Relaxed structures from a DFT study of the aqueous cleavage of the Si-O bond of Si(OH)3-OSiF3 (a cluster model of SiO2) by HF2⁻; 3 further explicit waters

They can include metastable forms and fragments. Learned potentials proposed many of the starting structures.

The reactants' complex (5 F, 10 H, 7 O and 2 Si atoms, charge -1, singlet), relaxed in B3LYP-D4 in a continuum of water:
24
pbc="F F F"
O 1.179 0.169 1.625
Si 1.222 0.527 0.041
O 1.291 -0.8 -0.898
O 0.074 1.585 -0.415
O 2.644 1.323 -0.217
Si 3.461 2.568 -0.731
F 3.451 2.691 -2.312
F 2.909 3.943 -0.167
F 4.979 2.465 -0.29
F -2.409 0.975 0.011
F -2.792 0.147 2.143
O -0.678 -2.559 -0.383
O -2.718 -1.194 -1.491
O -0.692 -1.631 2.242
H -1.495 -1.07 2.283
H 0.612 -1.511 -0.755
H -0.886 1.368 -0.253
H -0.753 -2.088 1.371
H -2.629 0.536 1.186
H -1.46 -2.145 -0.84
H -0.645 -3.483 -0.674
H -2.633 -0.347 -0.987
H -2.538 -0.96 -2.414
H 0.506 -0.509 1.924

The products' complex (5 F, 10 H, 7 O and 2 Si atoms, charge -1, singlet), relaxed in B3LYP-D4 in a continuum of water:
24
pbc="F F F"
O 0.511 2.526 -1.287
Si -0.694 1.432 -1.306
O -0.173 0.01 -1.886
O -1.494 1.292 0.098
O -1.038 -2.05 -0.491
Si -2.567 -2.092 -0.194
F -3.234 -3.544 -0.344
F -2.984 -1.639 1.287
F -3.456 -1.167 -1.157
F -1.761 2.046 -2.345
F 0.067 0.706 2.061
O 2.845 -0.633 -0.082
O 0.737 -1.477 1.203
O 2.087 1.85 0.821
H 1.184 2.401 -0.57
H -0.498 -0.814 -1.419
H -0.954 1.067 0.911
H 0.43 -0.565 1.621
H 2.7 -0.658 -1.041
H 2.722 0.314 0.172
H 1.569 -1.245 0.668
H 0.002 -1.752 0.519
H 1.384 1.509 1.435
H 2.618 2.483 1.327

An intermediate (5 F, 10 H, 7 O and 2 Si atoms, charge -1, singlet), relaxed in B3LYP-D4 in a continuum of water:
24
pbc="F F F"
O 1.433 -0.733 1.191
Si -0.08 -0.313 1.798
O -1.033 -1.476 2.537
O -0.635 1.262 1.587
O -0.795 -0.723 0.238
Si -1.528 -1.936 -0.416
F -0.843 -3.355 -0.165
F -3.046 -2.121 0.039
F -1.605 -1.787 -2.003
F 0.769 4.367 -0.842
F 0.632 0.121 3.319
O 1.836 -1.221 -1.444
O 0.337 0.661 -2.721
O -0.633 2.398 -0.878
H 0.187 3.529 -0.853
H -0.894 -1.551 3.491
H -0.367 1.869 2.292
H 2.166 -0.604 1.81
H 1.747 -1.043 -0.474
H 2.785 -1.168 -1.63
H 0.9 -0.023 -2.275
H -0.411 0.161 -3.084
H -0.282 1.729 -1.525
H -0.639 1.957 0.01
